Relaxed surfaces of La2O3 (P-3m1)

Miller indices refer to the conventional cell with roughly a = 3.9 Å, c = 6.1 Å. A slab's termination, or an adsorbate's site, needn't be the most stable one. Unless it was free, the lattice is the bulk crystal's, which may come from another functional.

A (01-11) slab (10 La and 15 O atoms), relaxed in r2SCAN+rVV10:
25
Lattice="3.9287 0 0 -1.9644 6.9625 0 0 0 29.3748" pbc="T T F"
O 1.964 3.938 7.9
La 0 5.046 8.505
O 0 0.11 8.924
La 1.964 1.875 9.049
O 0 2.99 9.702
O 0 5.576 10.779
La 1.964 6.739 11.413
O 1.964 1.66 11.6
La 0 3.484 11.991
O 1.964 4.612 12.669
O 0 0.358 13.745
La 1.964 1.468 14.443
O 0 3.325 14.687
La 1.964 5.183 14.932
O 0 6.293 15.63
O 1.964 2.039 16.705
La 0 3.167 17.383
O 1.964 4.991 17.775
La 0 6.874 17.962
O 0 1.074 18.595
O 0 3.661 19.673
La 1.964 4.775 20.325
O 0 6.54 20.451
La 0 1.605 20.87
O 1.964 2.713 21.475

A (0001) slab (6 La and 9 O atoms), relaxed in r2SCAN+rVV10:
15
Lattice="3.9287 0 0 -1.9644 3.4024 0 0 0 32.0803" pbc="T T F"
O 0 2.268 7.862
La 1.964 1.134 8.467
O 0 0 9.972
La 0 2.268 11.451
O 1.964 1.134 12.109
O 0 2.268 13.892
La 1.964 1.134 14.55
O 0 0 16.04
La 0 2.268 17.531
O 1.964 1.134 18.188
O 0 2.268 19.972
La 1.964 1.134 20.63
O 0 0 22.108
La 0 2.268 23.613
O 1.964 1.134 24.218

A (01-12) slab (24 La and 36 O atoms), relaxed in r2SCAN+rVV10:
60
Lattice="7.8575 0 0 0 9.1217 0 0 0 29.2348" pbc="T T F"
O 0 5.602 7.972
O 3.929 6.024 8.015
La 1.803 7.052 8.204
La 6.054 7.052 8.204
O 0 8.552 8.168
La 0 4.249 9.832
La 3.929 4.417 9.771
O 1.898 5.611 10.044
O 5.959 5.611 10.044
O 2.099 8.483 10.113
O 5.759 8.483 10.113
La 0 0.569 10.228
O 2.102 2.636 10.21
O 5.755 2.636 10.21
La 3.929 0.776 10.563
La 1.966 6.905 11.988
La 5.891 6.905 11.988
O 0 8.183 12.123
O 3.929 5.064 12.229
O 0 5.023 12.277
O 0 1.908 12.364
O 3.929 8.186 12.367
O 3.929 1.912 12.556
La 1.937 3.201 12.705
La 5.92 3.201 12.705
La 0 0.303 14.179
La 3.929 0.326 14.331
O 1.945 1.584 14.56
O 5.912 1.584 14.56
O 1.861 7.615 14.617
O 5.996 7.615 14.617
O 1.945 4.524 14.674
O 5.912 4.524 14.674
La 3.929 5.782 14.904
La 0 5.804 15.056
La 1.937 2.907 16.53
La 5.92 2.907 16.53
O 3.929 4.195 16.679
O 0 4.199 16.871
O 3.929 7.043 16.868
O 3.929 1.043 17.006
O 0 1.085 16.958
O 0 7.046 17.111
La 1.966 8.324 17.247
La 5.891 8.324 17.247
La 3.929 5.331 18.672
O 2.102 3.471 19.025
O 5.755 3.471 19.025
La 0 5.538 19.007
O 2.099 6.746 19.122
O 5.759 6.746 19.122
O 1.898 0.497 19.191
O 5.959 0.497 19.191
La 0 1.858 19.402
La 3.929 1.691 19.464
La 1.803 8.177 21.031
La 6.054 8.177 21.031
O 0 6.677 21.067
O 3.929 0.083 21.22
O 0 0.505 21.263

A (11-22) slab (14 La and 21 O atoms), relaxed in r2SCAN+rVV10:
35
Lattice="6.8048 0 0 0 7.2343 0 0 0 27.2187" pbc="T T F"
La 2.746 1.027 7.971
O 4.81 1.749 8.148
O 3.701 6.305 8.923
O 2.482 3.026 9.018
La 4.601 3.778 9.492
La 5.756 0.082 9.637
O 1.262 0.648 9.675
O 6.624 5.032 10.452
O 5.736 2.173 10.816
La 1.213 2.815 10.967
La 2.354 6.336 11.104
O 4.567 6.959 11.608
O 3.472 4.052 11.735
O 2.292 1.26 12.395
La 4.591 1.744 12.818
La 5.7 5.242 12.816
O 1.158 5.835 13.073
O 0 2.967 13.609
O 5.647 0.099 14.146
La 1.105 0.692 14.403
La 2.214 4.19 14.401
O 4.513 4.674 14.823
O 3.333 1.882 15.483
O 2.237 6.21 15.611
La 4.451 6.833 16.115
La 5.592 3.119 16.252
O 1.069 3.762 16.403
O 0.181 0.902 16.766
O 5.543 5.287 17.544
La 1.048 5.852 17.582
La 2.204 2.156 17.726
O 4.323 2.908 18.2
O 3.104 6.864 18.296
O 1.995 4.185 19.071
La 4.059 4.908 19.247
